Relaxed surfaces of C2HN7O6 (P21/c)

Miller indices refer to the conventional cell with roughly a = 5.9 Å, b = 21.5 Å, c = 7.8 Å, beta = 129.8°. A slab's termination, or an adsorbate's site, needn't be the most stable one. Unless it was free, the lattice is the bulk crystal's, which may come from another functional.

A (010) slab (8 C, 4 H, 28 N and 24 O atoms), relaxed in r2SCAN+rVV10:
64
Lattice="5.8269 0 0 0.917 5.8465 0 0 0 33.4566" pbc="T T F"
O 4.049 0.754 6.539
O 1.03 1.785 6.775
N 4.371 1.577 7.358
O 4.067 2.741 7.436
N 0.951 1.282 7.866
O 0.938 4.678 7.967
C 5.375 1.089 8.457
O 1.85 0.884 8.577
N 6.043 5.412 8.592
O 5.094 5.119 9.287
C 5.218 1.826 9.721
N 6.175 2.56 10.274
N 4.08 1.848 10.442
H 2.704 0.73 10.773
N 5.57 3.006 11.348
N 1.877 5.533 11.282
N 2.205 0.082 11.42
N 4.326 2.604 11.482
H 6.063 3.654 11.999
N 1.622 4.777 12.319
N 3.72 5.477 12.497
C 2.757 4.747 13.043
O 1.691 2.204 13.475
N 2.638 2.49 14.177
O 5.205 3.751 14.208
C 2.906 4.011 14.309
O 3.347 1.75 14.809
N 4.31 4.198 14.894
O 1.545 5.662 15.274
N 1.9 4.518 15.403
O 4.395 4.757 15.957
O 1.619 3.72 16.262
O 5.124 2.126 17.195
O 2.349 1.089 17.499
N 4.844 1.328 18.053
O 5.199 0.185 18.182
N 2.434 1.649 18.562
O 3.397 4.097 18.648
C 3.838 1.835 19.148
O 1.539 2.096 19.248
N 4.106 3.356 19.28
O 5.053 3.642 19.981
C 3.987 1.099 20.413
N 3.024 0.37 20.96
N 5.122 1.07 21.137
H 0.68 2.192 21.458
N 2.418 3.243 21.975
N 4.539 5.764 22.036
N 1.174 2.841 22.108
N 4.867 0.313 22.174
H 4.04 5.116 22.684
N 2.664 3.999 23.015
N 0.569 3.287 23.183
C 1.526 4.02 23.735
O 1.65 0.728 24.169
N 0.701 0.435 24.864
O 4.894 4.963 24.88
C 1.368 4.757 25
O 5.806 1.168 25.49
N 5.793 4.565 25.591
O 2.677 3.106 26.02
N 2.372 4.27 26.099
O 5.713 4.061 26.681
O 2.695 5.092 26.917

A (11-1) slab (16 C, 8 H, 56 N and 48 O atoms), relaxed in r2SCAN+rVV10:
128
Lattice="5.918 0 0 -0.9029 22.1259 0 0 0 25.0618" pbc="T T F"
N 4.126 8.062 6.332
N 3.374 9.112 6.518
O 4.017 11.914 7.333
O 0.646 9.825 7.383
N 4.527 7.683 7.534
O 3.175 21.502 7.475
H 5.192 6.92 7.715
N 2.897 11.773 7.749
O 1.971 12.554 7.715
C 3.363 9.316 7.852
O 5.464 2.432 8.049
O 1.512 3.37 7.986
N 0.414 3.176 8.44
N 1.069 10.247 8.43
N 4.092 8.431 8.521
C 2.623 10.421 8.476
N 2.779 21.943 8.528
H 0.665 17.575 8.612
O 3.048 0.819 8.747
N 1.643 19.391 8.703
O 0.397 15.499 8.831
N 0.639 6.213 8.85
O 4.029 4.956 9.004
N 1.282 18.2 9.121
N 1.403 7.207 9.224
O -0.365 13.515 9.274
O -0.605 21.817 9.263
O 0.451 10.584 9.413
N 0.154 14.558 9.563
C 0.087 3.969 9.75
C 2.44 19.773 9.693
C 3.137 21.069 9.746
N 4.453 4.105 9.754
C 0.786 5.263 9.793
N 4.679 20.928 9.77
N 3.019 10.625 9.937
O 2.727 14.503 10.081
O 3.526 11.678 10.237
N 1.975 6.823 10.343
N 1.795 17.839 10.279
O 5.103 19.937 10.333
O 3.831 3.34 10.446
O 1.077 2.047 10.65
N 1.635 5.621 10.747
O 2.769 9.688 10.667
N 2.536 18.838 10.663
N 0.499 3.069 10.916
H 2.679 7.38 10.865
C 0.583 14.745 11.026
N 4.928 16.65 11.019
N 2.753 21.883 11.029
N 2.126 14.853 11.066
O 4.466 0.571 11.397
O 1.669 21.623 11.486
C -0.101 15.891 11.645
O 1.077 12.533 11.681
N 0.239 13.394 11.761
H 3.89 18.229 11.803
O 0.192 3.489 12.014
N 4.808 6.319 11.953
N 4.602 17.497 11.966
N 4.027 7.351 12.138
O 2.576 15.242 12.12
O 5.079 13.374 12.294
O 4.952 10.249 12.768
O 1.536 8.381 12.941
N 0.085 16.273 12.924
O 3.92 20.134 13.048
N 5.428 6.127 13.096
N -0.696 17.304 13.108
H 0.222 5.395 13.258
N 3.873 10.229 13.301
C 4.213 7.733 13.416
O 3.035 11.09 13.381
O 2.443 2 13.576
O 0.549 0.927 13.665
N 1.359 1.74 14.032
N 5.103 6.974 14.043
N 1.987 8.771 13.996
C 3.529 8.879 14.036
N 3.613 20.554 14.145
H 1.433 16.243 14.197
N 2.477 18.003 14.315
N 1.577 4.785 14.398
O 1.343 13.936 14.395
O 3.036 21.577 14.412
O 0.281 20.284 14.616
O 4.928 3.687 14.729
N 2.137 16.8 14.719
N 2.317 5.785 14.782
O 0.586 11.946 14.824
O 1.385 9.12 14.981
N 1.093 12.998 15.125
C 0.975 2.554 15.316
N 5.351 2.696 15.292
C 3.326 18.361 15.269
N -0.341 19.519 15.308
C 4.025 19.654 15.312
C 1.673 3.851 15.369
N 3.958 9.065 15.499
O 3.661 13.04 15.649
O 4.717 1.807 15.799
O 4.478 10.108 15.788
N 2.709 16.417 15.838
N 2.83 5.423 15.941
O 0.083 18.668 16.057
O 3.715 8.124 16.23
N 3.473 17.41 16.212
O 1.967 0.678 16.315
N 2.469 4.233 16.359
H 3.447 6.049 16.449
N 1.334 1.681 16.534
N 0.021 15.193 16.54
C 1.489 13.202 16.586
N 3.043 13.376 16.632
N 3.699 20.448 16.621
O 4.567 21.191 17.013
O 2.601 20.253 17.076
C 0.749 14.308 17.21
O 2.141 11.07 17.346
N 1.216 11.85 17.313
H 4.838 16.704 17.347
N -0.415 15.941 17.528
O 0.937 2.121 17.586
O 0.095 11.71 17.728
O 3.466 13.798 17.679
N 0.738 14.512 18.544
N -0.014 15.561 18.73

A (10-1) slab (16 C, 8 H, 56 N and 48 O atoms), relaxed in r2SCAN+rVV10:
128
Lattice="5.918 0 0 0 21.3639 0 0 0 26.1159" pbc="T T F"
N 1.796 4.177 6.509
O 2.458 1.262 6.597
N 2.547 5.24 6.595
O 0.421 0.523 6.815
N 1.339 1.281 7.036
O 5.022 18.732 7.093
O 4.994 3.263 7.163
C 1.787 3.641 7.748
N 2.95 5.302 7.854
O 3.975 20.453 7.932
N 4.615 19.435 7.988
C 1.052 2.411 8.074
N 5.416 2.584 8.066
H 3.613 5.995 8.221
N 2.515 4.328 8.62
O 1.227 19.507 8.747
N 3.471 17.025 8.818
O 4.796 1.999 8.923
H 2.478 15.259 9.193
N 1.45 1.858 9.44
O 5.799 9.35 9.428
C 4.967 18.913 9.395
O 1.995 0.782 9.471
N 4.962 6.385 9.516
N 3.1 15.987 9.529
N 0.589 18.783 9.463
N 5.729 5.33 9.62
O 3.81 10.198 9.691
C 4.265 17.648 9.679
N 4.693 9.4 9.901
O 2.406 7.524 10.003
O 2.193 13.283 9.961
O 1.007 17.971 10.269
O 1.167 2.572 10.382
N 4.578 20.032 10.423
O 5.385 20.913 10.568
C 5.09 7.047 10.682
N 3.604 15.936 10.746
N 0.366 5.401 10.809
N 2.828 8.157 10.945
O 1.426 11.487 10.907
N 1.95 12.57 10.913
N 4.35 16.998 10.86
O 3.494 19.894 10.933
C 4.38 8.303 10.97
H 1.067 4.727 11.17
O 4.522 12.641 11.424
N 0.012 6.45 11.516
O 2.206 8.712 11.813
N 0.811 14.969 11.771
H 5.7 16.704 12.108
O 3.359 1.451 12.266
N 4.785 8.887 12.326
O 5.322 9.966 12.325
C 2.381 13.131 12.276
N 3.925 13.242 12.285
N 2.417 4.427 12.412
N 3.195 5.473 12.506
N 0.493 16.038 12.46
O 1.441 0.481 12.633
C 1.701 14.401 12.574
N 2.278 1.335 12.781
O 5.723 18.872 12.837
O 5.852 3.21 12.918
O 4.38 13.892 13.197
O 4.508 8.19 13.279
N 2.035 12.017 13.335
C 2.612 3.719 13.542
O 2.872 11.163 13.483
N 1.118 16.155 13.61
N 3.821 5.356 13.656
N 1.896 15.109 13.704
C 1.932 2.449 13.84
N 0.389 2.56 13.831
O 0.955 12.133 13.85
N 5.447 19.569 13.79
O 4.91 20.648 13.791
H 4.532 6.022 14.008
N 3.502 4.287 14.345
O 2.108 19.394 14.303
N 4.301 17.132 14.6
O 5.709 1.959 14.692
H 3.246 15.409 14.946
C 5.851 18.985 15.146
O 2.887 0.805 15.209
N 2.363 1.888 15.203
O 0.819 9.212 15.183
N 1.485 18.839 15.171
N 5.882 6.316 15.256
N 3.947 16.083 15.307
N 0.709 5.254 15.37
C 5.141 17.729 15.434
O 4.846 10.231 15.548
N 5.654 9.35 15.692
O 3.146 13.254 15.734
O 3.306 7.289 15.846
O 1.907 18.206 16.113
O 2.121 2.601 16.155
N 5.538 20.082 16.214
C 0.048 6.966 16.437
O 0.503 20.88 16.425
N 4.502 16.012 16.496
N 1.213 5.305 16.587
O 2.319 11.464 16.645
N 5.269 17.067 16.599
N 3.725 8.101 16.652
C 5.264 8.231 16.72
N 2.863 12.54 16.676
O 4.432 20.032 16.688
H 1.835 4.577 16.923
O 5.436 12.681 17.193
N 0.843 6.343 17.298
O 3.086 8.825 17.369
N 1.798 15.01 17.496
H 0.7 16.677 17.895
C 3.261 13.093 18.042
N 4.815 13.266 18.05
N 5.617 8.753 18.128
O 0.338 9.771 18.184
N 1.363 15.984 18.262
C 2.527 14.323 18.368
O 5.209 8.05 19.023
O 5.237 13.945 18.953
N 2.975 11.962 19.08
O 3.892 11.205 19.301
O 1.855 11.944 19.519
N 1.766 15.921 19.521
N 2.517 14.859 19.606

A (12-1) slab (24 C, 12 H, 84 N and 72 O atoms), relaxed in r2SCAN+rVV10:
192
Lattice="5.918 0 0 -1.8058 24.2687 0 0 0 28.7914" pbc="T T F"
O -0.403 14.511 6.524
O 0.337 16.552 6.542
O 3.143 22.736 6.613
H 0.632 18.656 6.804
N 0.104 15.468 7.045
N 1.617 20.397 7.308
N 1.251 19.144 7.443
N 5.026 7.112 7.516
O 2.672 15.272 7.527
N 2.752 22.924 7.741
O 0.446 1.321 7.898
N 4.262 8.086 7.927
O 2.417 2.237 8.049
O 2.129 23.854 8.189
C 2.408 20.541 8.363
O -0.634 22.624 8.428
N 1.32 1.946 8.451
C 0.534 15.331 8.51
N 1.756 18.526 8.492
H 0.215 5.725 8.617
N -0.464 6.499 8.606
N 2.075 15.424 8.565
O 1.023 13.025 8.665
N -1.27 21.642 8.709
C 3.108 21.789 8.718
O 1.562 8.651 8.925
N 0.19 13.847 8.938
N -1.034 17.195 8.933
O -0.849 20.545 9.022
N 2.497 19.41 9.096
C 4.272 8.008 9.274
O 4.944 10.631 9.296
O 4.942 3.537 9.429
C -0.146 16.311 9.369
O -0.887 13.721 9.461
N 1.565 4.794 9.56
N 5.025 7.016 9.734
N 3.836 10.43 9.721
O 2.533 15.593 9.673
C 1.004 2.407 9.913
O 2.937 11.219 9.905
N 5.371 2.536 9.958
N 1.986 8.815 10.042
N 4.565 17.808 10.048
C 3.54 8.953 10.129
H 3.856 18.561 10.058
N 2.333 5.671 10.154
N 2.726 22.276 10.163
O 1.977 0.316 10.318
C 1.706 3.652 10.258
O 4.753 1.63 10.456
O 1.646 21.906 10.55
N 0.044 16.394 10.7
O 3.535 22.983 10.706
N 1.421 1.256 10.828
O 1.367 8.925 11.074
N -0.731 17.361 11.115
N 2.901 5.037 11.154
N 2.554 3.776 11.27
N 3.935 8.82 11.598
O 0.544 11.792 11.609
O 1.384 13.797 11.611
O 3.924 20.113 11.724
H 3.607 5.452 11.795
H 1.401 16.1 11.897
O 1.138 1.413 11.997
O 3.67 7.746 12.101
O 4.457 9.771 12.124
N 1.098 12.73 12.12
N 2.107 16.506 12.543
N 2.451 17.77 12.455
N -0.195 4.155 12.639
O 3.664 12.539 12.641
N 3.614 20.267 12.888
N 4.94 5.127 13.027
O -0.401 22.82 12.974
O 1.523 23.834 13.118
O 0.264 19.923 13.345
O 3.042 21.203 13.384
N 2.687 15.848 13.521
C 3.313 17.872 13.458
N 0.441 23.491 13.518
C 1.508 12.594 13.589
H 1.118 2.965 13.744
N 0.404 3.718 13.724
O 1.988 10.289 13.734
N 3.051 12.692 13.668
N -0.356 18.985 13.779
C 4.016 19.115 13.814
O 2.429 5.936 14.008
N 1.156 11.117 14.007
N -0.064 14.461 13.967
N 3.463 16.711 14.124
O 0.075 17.953 14.245
O -0.077 7.823 14.268
C 5.104 5.226 14.36
C 0.814 13.581 14.431
O 5.843 0.853 14.547
O 0.077 10.984 14.523
N 2.455 2.096 14.667
N 0.064 4.346 14.825
N 4.762 7.69 14.785
O 3.489 12.871 14.783
H -1.118 15.841 15.047
C 0.097 23.961 14.977
N -1.45 24.091 15.012
N 2.867 6.115 15.124
O 3.93 8.517 15.057
N -0.404 15.089 15.067
C 4.41 6.213 15.202
C 2.605 0.935 15.333
N 3.231 2.959 15.27
N 3.672 19.584 15.274
O 1.07 21.873 15.407
O 3.848 23.152 15.446
O 2.589 19.241 15.673
N 0.978 13.68 15.764
O -1.405 20.256 15.817
N 0.498 22.809 15.904
N 3.811 2.301 16.249
O 2.254 6.268 16.15
N 0.195 14.652 16.153
N 3.467 1.037 16.336
N 4.82 6.077 16.672
O 1.461 9.036 16.668
O 2.248 11.06 16.691
O -1.138 17.394 16.795
H 4.517 2.707 16.895
H 2.311 13.355 16.997
O 0.188 22.962 17.068
O 4.534 5.01 17.181
O 5.374 7.015 17.182
N 1.983 9.987 17.193
N 3.364 15.031 17.522
N 3.017 13.77 17.637
N 0.731 1.446 17.676
O 4.551 9.882 17.717
N 4.497 17.551 17.963
N -0.044 2.413 18.092
O 0.578 20.092 18.085
O 2.466 21.17 18.242
O 1.165 17.177 18.335
C 4.212 15.155 18.533
O 3.941 18.491 18.473
N 3.585 13.136 18.638
N 1.386 20.8 18.628
H 2.062 0.246 18.733
N 1.353 0.999 18.743
C 2.378 9.854 18.662
N 3.932 9.992 18.749
N 0.547 16.271 18.833
O 2.981 7.588 18.886
C -1.004 16.4 18.879
O 3.385 3.214 19.119
N 2.082 8.377 19.071
N 0.893 11.791 19.058
N 4.353 14.013 19.232
O 0.887 5.086 19.33
C 0.146 2.496 19.422
O 0.976 15.27 19.362
O 0.974 8.176 19.495
C 1.646 10.799 19.517
N 1.615 23.666 19.695
O -0.957 22.531 19.769
N 1.034 1.612 19.858
N -0.19 4.96 19.853
O 4.356 10.156 19.867
O 4.895 5.782 20.126
C 1.005 21.287 20.073
N -0.536 21.433 20.083
N 3.843 3.383 20.226
N 0.464 12.308 20.185
H -0.215 13.082 20.174
N 4.162 0.281 20.299
C 5.384 3.476 20.281
N 4.598 16.86 20.34
O -1.172 20.451 20.364
C 1.704 22.534 20.428
O 1.984 19.222 20.603
O 3.501 16.57 20.742
N 1.656 10.72 20.864
O -0.446 17.486 20.894
N 1.36 20.151 21.051
O 3.246 3.535 21.264
N 0.892 11.695 21.276
N 2.861 23.932 21.349
N 2.496 22.678 21.483
N -0.104 3.339 21.747
H 5.286 0.151 21.988
O 5.581 2.255 22.249
O 0.97 20.339 22.179
O 0.403 4.296 22.267

A (13-1) slab (24 C, 12 H, 84 N and 72 O atoms), relaxed in r2SCAN+rVV10:
192
Lattice="5.918 0 0 -2.7087 27.471 0 0 0 31.0847" pbc="T T F"
O -1.232 18.406 6.47
O -0.545 20.421 6.896
N -0.757 19.256 7.175
O 1.808 19.013 7.633
H -0.277 22.454 7.554
O 2.29 26.465 8.135
N 0.354 22.801 8.268
O 0.213 16.561 8.357
N 0.723 24.055 8.383
C -0.338 18.844 8.593
N -0.66 17.306 8.714
N 1.206 18.942 8.676
O 4.15 17.062 9.116
N 0.866 21.985 9.168
N 1.882 26.437 9.273
N -1.914 20.591 9.355
C 1.526 23.984 9.438
C -1.033 19.635 9.62
O 1.653 18.883 9.798
O 0.464 1.533 9.901
N 1.616 22.729 9.929
O -1.509 26.002 9.912
O 1.243 27.26 9.877
N -2.15 24.988 9.993
C 2.23 25.137 10.026
O -1.733 23.847 10.085
O 2.434 2.411 10.214
N 1.337 2.052 10.558
N 5.023 7.317 10.577
N 3.673 20.974 10.564
H 2.963 21.714 10.712
N -0.858 19.455 10.943
O -0.379 14.765 11.017
N 4.261 8.198 11.163
H 0.213 5.752 11.397
O 0.427 16.747 11.394
N -0.462 6.514 11.534
N -1.638 20.324 11.53
N 1.838 25.348 11.532
N 0.156 15.6 11.698
O 4.954 3.438 11.805
O 0.759 24.907 11.836
O 1.999 0.116 12.102
C 1.02 2.244 12.078
N 5.385 2.36 12.146
H 0.491 18.951 12.09
N 1.575 4.657 12.156
O 2.716 15.289 12.154
O 2.639 25.947 12.201
O 1.566 8.575 12.257
O 4.77 1.377 12.473
C 4.275 7.873 12.473
C 1.718 3.409 12.64
O 3.022 22.933 12.642
N 5.031 6.815 12.74
N 1.439 0.949 12.772
N 1.194 19.238 12.798
N 2.339 5.416 12.898
O 1.04 12.908 12.852
N 1.544 20.496 12.933
O -0.96 10.445 12.982
C 0.57 15.204 13.118
N 2.112 15.281 13.199
N 0.212 13.674 13.267
N 1.994 8.527 13.384
N 3.847 10.174 13.36
C 3.547 8.646 13.491
N 2.566 3.353 13.659
O 2.95 10.916 13.685
O -0.87 13.463 13.75
N 1.766 18.418 13.651
N 2.908 4.616 13.771
N -0.997 16.974 13.836
N 2.709 22.876 13.815
O 1.155 0.89 13.95
C 2.4 20.418 13.944
C -0.114 16.027 14.128
O -0.644 22.452 14.21
O 2.562 15.275 14.323
O 1.378 8.439 14.42
N 2.54 19.158 14.399
O -1.298 25.37 14.391
H 3.611 4.915 14.474
N -1.266 21.45 14.461
C 3.105 21.574 14.518
O 2.14 23.709 14.47
O -0.837 20.349 14.726
O 0.631 26.332 14.716
N 3.941 8.243 14.909
N -1.327 17.392 15.035
N -0.454 25.929 15.046
N -0.186 3.463 15.066
O 3.688 7.089 15.198
H 3.877 18.133 15.159
O 0.565 11.151 15.478
N 0.063 15.885 15.455
N 4.952 4.348 15.629
O 4.45 9.082 15.607
H 1.138 2.1 15.925
O 1.328 13.144 15.886
N 0.424 2.841 16.05
N -0.717 16.77 16.019
N 2.761 21.775 16.038
N 1.074 11.99 16.176
O 1.676 21.372 16.368
O 3.144 27.355 16.358
H 1.404 15.319 16.611
O 0.167 23.995 16.614
C -0.799 26.13 16.566
N -2.346 26.255 16.624
N 2.475 1.075 16.686
O 3.637 11.794 16.665
O 3.604 22.335 16.694
O 2.453 4.958 16.762
O 2.951 25.253 16.875
C 5.129 4.206 16.957
O 3.86 19.343 17.135
C -0.093 27.286 17.141
N 0.094 3.26 17.249
O -0.033 6.771 17.335
N 2.107 15.618 17.314
N -0.403 24.828 17.27
N 3.249 1.816 17.434
O 2.065 9.317 17.4
N 2.449 16.88 17.426
C 1.468 11.588 17.594
N 1.168 10.059 17.724
N 3.021 11.706 17.701
N 4.803 6.559 17.818
N 2.903 4.952 17.886
C 4.445 5.029 17.966
O 0.058 9.789 18.102
O 3.976 7.325 18.233
N 2.676 14.817 18.187
N 0.762 27.208 18.152
N 3.821 0.995 18.287
N -0.016 13.419 18.345
N 3.576 19.285 18.313
C 3.297 16.825 18.444
O -0.715 24.771 18.443
C 0.74 12.36 18.611
O 0.245 18.857 18.612
O 3.449 11.659 18.828
O 2.299 4.944 18.931
N 3.44 15.577 18.929
N -0.37 17.874 18.939
O -0.333 21.757 18.884
H 4.524 1.282 18.994
C 3.995 17.989 19.007
O 3.017 20.117 18.982
O 1.547 22.798 19.248
O 0.061 16.796 19.28
N 4.859 4.633 19.386
N -0.44 13.72 19.551
N 0.468 22.357 19.553
N -1.974 27.38 19.554
O 4.589 3.487 19.691
H -1.116 14.481 19.688
N 0.754 12.035 19.921
N -0.045 0.778 20.142
O -0.524 5.468 20.067
H -0.656 25.991 20.372
N -0.008 12.916 20.508
N 3.678 18.181 20.526
N -1.366 26.73 20.52
O 2.581 17.823 20.87
O -1.878 23.857 21
C 0.076 22.567 21.059
N -1.462 22.717 21.092
O -1.367 18.7 21.183
O 1.063 20.445 21.207
O -2.103 21.702 21.172
N 0.69 24.976 21.156
O 3.362 1.35 21.286
C 0.13 0.599 21.465
C 0.781 23.72 21.647
N -1.698 27.113 21.73
N 0.425 21.268 21.812
N 1.44 25.719 21.917
O 0.866 3.171 21.968
N 3.81 1.292 22.409
N -0.243 2.927 22.371
C 5.353 1.39 22.492
O 4.802 3.673 22.728
N 1.583 23.65 22.701
N 1.952 24.903 22.817
O 0.017 21.239 22.949
O 3.207 1.22 23.452
H 2.583 25.251 23.531
N 5.772 0.977 23.909
O 2.852 27.284 24.188
O 0.329 1.827 24.615

A (100) slab (24 C, 12 H, 84 N and 72 O atoms), relaxed in r2SCAN+rVV10:
192
Lattice="7.6347 0 0 0 21.3639 0 0 0 27.0019" pbc="T T F"
H 4.885 15.269 6.712
H 1.067 16.777 6.712
O 2.995 11.512 7.008
O 4.275 13.268 6.98
O 0.457 18.778 6.98
O 6.813 20.534 7.008
O 0.454 3.076 7.146
O 4.271 7.606 7.146
N 2.006 14.988 7.159
N 5.824 17.058 7.159
N 3.381 12.571 7.425
N 5.101 15.986 7.398
N 1.283 16.06 7.398
N 7.199 19.475 7.425
O 1.736 0.512 7.992
O 5.554 10.17 7.992
N 0.078 2.495 8.13
N 3.895 8.187 8.13
O 6.658 1.942 8.331
O 2.84 8.74 8.331
C 2.011 14.416 8.357
C 5.829 17.63 8.357
N 4.671 15.877 8.64
N 0.853 16.169 8.64
N 2.586 4.33 8.683
N 6.403 6.352 8.683
O 0.526 12.206 8.667
C 2.678 13.138 8.664
C 6.495 18.908 8.664
O 4.343 19.84 8.667
N 2.165 1.328 8.778
N 5.982 9.354 8.778
N 1.632 12.054 9.125
N 5.449 19.992 9.125
O 3.266 1.399 9.261
C 1.148 2.402 9.273
N 6.815 5.28 9.302
N 2.998 5.402 9.302
C 4.966 8.28 9.273
O 7.083 9.283 9.261
N 1.303 15.12 9.265
N 5.121 16.926 9.265
C 1.811 3.679 9.574
C 5.628 7.003 9.574
O 4.754 12.662 9.677
O 0.937 19.384 9.677
O 2.057 11.197 9.849
N 3.71 13.243 9.82
N 7.528 18.803 9.82
O 5.875 20.849 9.849
N 0.456 1.808 10.496
N 6.292 5.329 10.517
N 2.475 5.353 10.517
N 4.273 8.874 10.496
N 1.732 4.298 10.747
N 5.549 6.384 10.747
O 0.799 0.704 10.85
O 4.616 9.977 10.85
O 3.32 13.875 10.775
O 7.138 18.17 10.775
O 7.23 2.508 10.985
O 3.413 8.174 10.985
H 1.264 15.328 11.199
H 5.081 16.718 11.199
H 6.474 4.637 11.255
H 2.657 6.045 11.255
O 4.406 3.149 11.635
O 0.588 7.533 11.635
O 6.96 11.476 11.588
O 0.6 13.235 11.608
O 4.417 18.811 11.608
O 3.143 20.57 11.588
N 5.985 14.963 11.731
N 2.167 17.083 11.731
N 1.445 16.009 11.947
N 5.262 16.036 11.947
N 7.329 12.538 12.021
N 3.512 19.508 12.021
O 5.633 0.462 12.61
N 4 2.515 12.58
N 0.183 8.167 12.58
O 1.815 10.22 12.61
O 2.955 1.925 12.698
O 6.772 8.757 12.698
C 5.934 14.379 12.921
C 2.117 17.667 12.921
N 6.397 4.394 13.196
N 2.58 6.288 13.196
O 4.455 12.129 13.161
C 6.588 13.099 13.237
N 0.961 15.91 13.167
N 4.778 16.136 13.167
C 2.771 18.947 13.237
O 0.638 19.917 13.161
N 6.046 1.321 13.347
N 2.229 9.361 13.347
N 5.546 12.003 13.655
N 1.728 20.043 13.655
O 7.137 1.447 13.841
C 5.004 2.417 13.765
N 2.997 5.228 13.835
N 6.814 5.454 13.835
C 1.187 8.265 13.765
O 3.32 9.235 13.841
N 5.195 15.076 13.806
N 1.378 16.97 13.806
C 5.658 3.697 14.081
C 1.841 6.985 14.081
O 1.003 12.607 14.304
O 4.82 19.439 14.304
O 5.96 11.144 14.392
N 7.592 13.197 14.422
N 3.775 18.849 14.422
O 2.142 20.902 14.392
N 4.263 1.856 14.981
N 0.446 8.826 14.981
N 2.513 5.327 15.055
N 6.33 5.355 15.055
N 5.608 4.281 15.271
N 1.79 6.401 15.271
O 4.632 0.794 15.414
O 3.357 2.553 15.394
O 7.175 8.129 15.394
O 0.814 9.888 15.414
O 7.187 13.831 15.367
O 3.369 18.215 15.367
H 5.118 15.319 15.747
H 1.301 16.727 15.747
H 2.694 4.646 15.802
H 6.511 6.036 15.802
O 4.362 13.19 16.017
O 0.545 18.856 16.017
O 0.637 3.193 16.227
O 4.455 7.488 16.227
O 3.159 11.386 16.152
O 6.976 20.659 16.152
N 2.226 14.98 16.255
N 6.043 17.065 16.255
N 3.501 12.49 16.506
N 1.483 16.035 16.485
N 5.3 16.011 16.485
N 7.319 19.556 16.506
O 1.9 0.515 17.153
N 0.247 2.561 17.182
N 4.065 8.121 17.182
O 5.718 10.167 17.153
O 6.838 1.98 17.325
O 3.021 8.702 17.325
C 2.146 14.361 17.428
C 5.964 17.685 17.428
N 2.654 4.438 17.737
N 6.472 6.244 17.737
O 0.692 12.081 17.741
C 2.809 13.084 17.729
N 4.777 15.962 17.699
N 0.959 16.084 17.699
C 6.627 18.962 17.729
O 4.509 19.965 17.741
N 2.326 1.372 17.877
N 6.143 9.31 17.877
N 1.793 12.01 18.224
N 5.61 20.036 18.224
O 3.432 1.524 18.335
C 1.279 2.456 18.338
C 5.097 8.226 18.338
O 7.249 9.158 18.335
N 1.372 15.012 18.319
N 5.189 17.034 18.319
N 6.922 5.195 18.362
N 3.104 5.487 18.362
C 1.946 3.734 18.645
C 5.764 6.948 18.645
O 4.935 12.624 18.671
O 1.117 19.422 18.671
N 3.88 13.177 18.872
N 0.062 18.869 18.872
O 2.221 11.194 19.01
O 6.038 20.852 19.01
N 0.576 1.889 19.577
N 6.492 5.304 19.604
N 2.674 5.378 19.604
N 4.394 8.793 19.577
N 1.951 4.306 19.843
N 5.768 6.376 19.843
O 3.503 13.758 19.856
O 7.321 18.288 19.856
O 0.962 0.83 19.994
O 7.317 2.586 20.022
O 3.5 8.096 20.022
O 4.779 9.852 19.994
H 6.707 4.587 20.29
H 2.89 6.095 20.29
